Relaxed crystal structures

La2Ru3Ga9 (Cmcm), relaxed in r2SCAN:
{"group": "Cmcm", "cell": {"a": 12.914, "b": 7.657, "c": 9.948}, "sites": [["La", "8g", 0.1622, 0.1627, 0.25], ["Ru", "4a", 0, 0, 0], ["Ru", "8e", 0.3245, 0, 0], ["Ga", "4c", 0, 0.86, 0.25], ["Ga", "8f", 0, 0.3425, 0.0546], ["Ga", "8g", 0.104, 0.5565, 0.25], ["Ga", "16h", 0.1614, 0.1772, 0.5703]]}

RuGa3 (P42/mnm), relaxed in r2SCAN:
{"group": "P4_2/mnm", "cell": {"a": 6.461, "c": 6.727}, "sites": [["Ru", "4f", 0.1598, 0.1598, 0], ["Ga", "4c", 0, 0.5, 0], ["Ga", "8j", 0.3455, 0.3455, 0.2655]]}

La5Ru2 (C2/c), relaxed in r2SCAN:
{"group": "C2/c", "cell": {"a": 16.896, "b": 6.849, "c": 7.305, "beta": 93.37}, "sites": [["La", "4e", 0, 0.073, 0.25], ["La", "8f", 0.0929, 0.3856, 0.8955], ["La", "8f", 0.2145, 0.0709, 0.3309], ["Ru", "8f", 0.1103, 0.2241, 0.5855]]}

La5Ru3Ga2 (I213), relaxed in r2SCAN:
{"group": "I2_13", "cell": {"a": 9.902}, "sites": [["La", "8a", 0.1069, 0.1069, 0.1069], ["La", "12b", 0.442, 0, 0.25], ["Ru", "12b", 0.8684, 0, 0.25], ["Ga", "8a", 0.2928, 0.2928, 0.2928]]}

La13Ga2 (P-1), relaxed in r2SCAN:
{"group": "P-1", "cell": {"a": 6.657, "b": 8.845, "c": 9.843, "alpha": 67.85, "beta": 77.18, "gamma": 81.08}, "sites": [["La", "1a", 0, 0, 0], ["La", "2i", 0.0527, 0.4312, 0.7087], ["La", "2i", 0.2134, 0.1689, 0.2432], ["La", "2i", 0.2516, 0.5979, 0.948], ["La", "2i", 0.2656, 0.973, 0.6395], ["La", "2i", 0.4551, 0.357, 0.4368], ["La", "2i", 0.4651, 0.7885, 0.1602], ["Ga", "2i", 0.1086, 0.7784, 0.4481]]}

La5Ga (C2/m), relaxed in r2SCAN:
{"group": "C2/m", "cell": {"a": 12.78, "b": 3.91, "c": 8.962, "beta": 112.44}, "sites": [["La", "2a", 0, 0, 0], ["La", "4i", 0.3394, 0, 0.2103], ["La", "4i", 0.3602, 0, 0.6385], ["Ga", "2c", 0, 0, 0.5]]}
